Relaxed point defects in Cu4Te5Se (Pmmn)

Each is one defect in a periodic cell, named by the atoms that it adds and removes. Nearby atoms may have rearranged, and its site needn't be the most stable one. Unless it was free, the lattice is the bulk crystal's, which may come from another functional.

One Cu vacancy (Cu23Se6Te30), relaxed in r2SCAN:
59
Lattice="-8.0848 0 -6.7372 0 -8.8113 -6.7372 0 -26.4338 0" pbc="T T T"
Te -8.076 -31.659 -11.794
Te -8.077 -7.993 -11.796
Cu -7.958 -28.651 -10.646
Cu -7.965 -19.823 -10.642
Cu -7.951 -10.997 -10.645
Cu -3.939 -24.213 -9.563
Cu -3.936 -15.439 -9.542
Te -4.051 -30.123 -8.413
Te -4.055 -27.352 -8.393
Te -8.063 -27.25 -8.383
Te -8.073 -21.24 -8.376
Te -4.057 -21.199 -8.413
Te -8.068 -18.455 -8.372
Te -4.062 -18.424 -8.375
Te -8.074 -12.392 -8.386
Te -4.067 -12.338 -8.366
Te -8.054 -9.605 -8.379
Te -4.052 -9.565 -8.42
Te -8.054 -3.605 -8.377
Te -6.084 -24.248 -8.195
Se -2.035 -24.246 -8.157
Te -5.993 -6.61 -8.171
Se -2.057 -33.048 -8.11
Te -6.072 -15.415 -8.146
Se -2.025 -15.41 -8.137
Cu -2.006 -30.971 -6.757
Cu -2.053 -26.369 -6.796
Cu -2.049 -22.124 -6.801
Cu -2.025 -17.534 -6.777
Cu -2.021 -13.281 -6.788
Cu -2 -8.69 -6.777
Cu -6.049 -26.525 -6.711
Cu -6.054 -21.966 -6.707
Cu -6.078 -17.695 -6.657
Cu -6.077 -13.122 -6.676
Cu -6.063 -8.855 -6.674
Cu -6.059 -4.364 -6.666
Te -2.017 -28.66 -5.316
Se -6.06 -19.839 -5.335
Te -2.016 -19.837 -5.319
Se -6.064 -10.989 -5.33
Te -2.008 -10.976 -5.318
Se -6.059 -2.215 -5.342
Te -4.062 -25.602 -5.13
Te -0.057 -25.62 -5.079
Te -4.06 -22.877 -5.133
Te -0.047 -22.843 -5.083
Te -4.032 -16.806 -5.072
Te -0.03 -16.801 -5.078
Te -4.028 -14.022 -5.094
Te -0.022 -14.026 -5.076
Te -4.022 -7.993 -5.077
Te -4.023 -5.205 -5.046
Cu -4.153 -19.858 -3.925
Cu -4.149 -10.965 -3.923
Cu -4.157 -2.225 -3.917
Cu -0.19 -24.231 -2.792
Cu -0.123 -15.424 -2.816
Cu -0.078 -6.617 -2.765
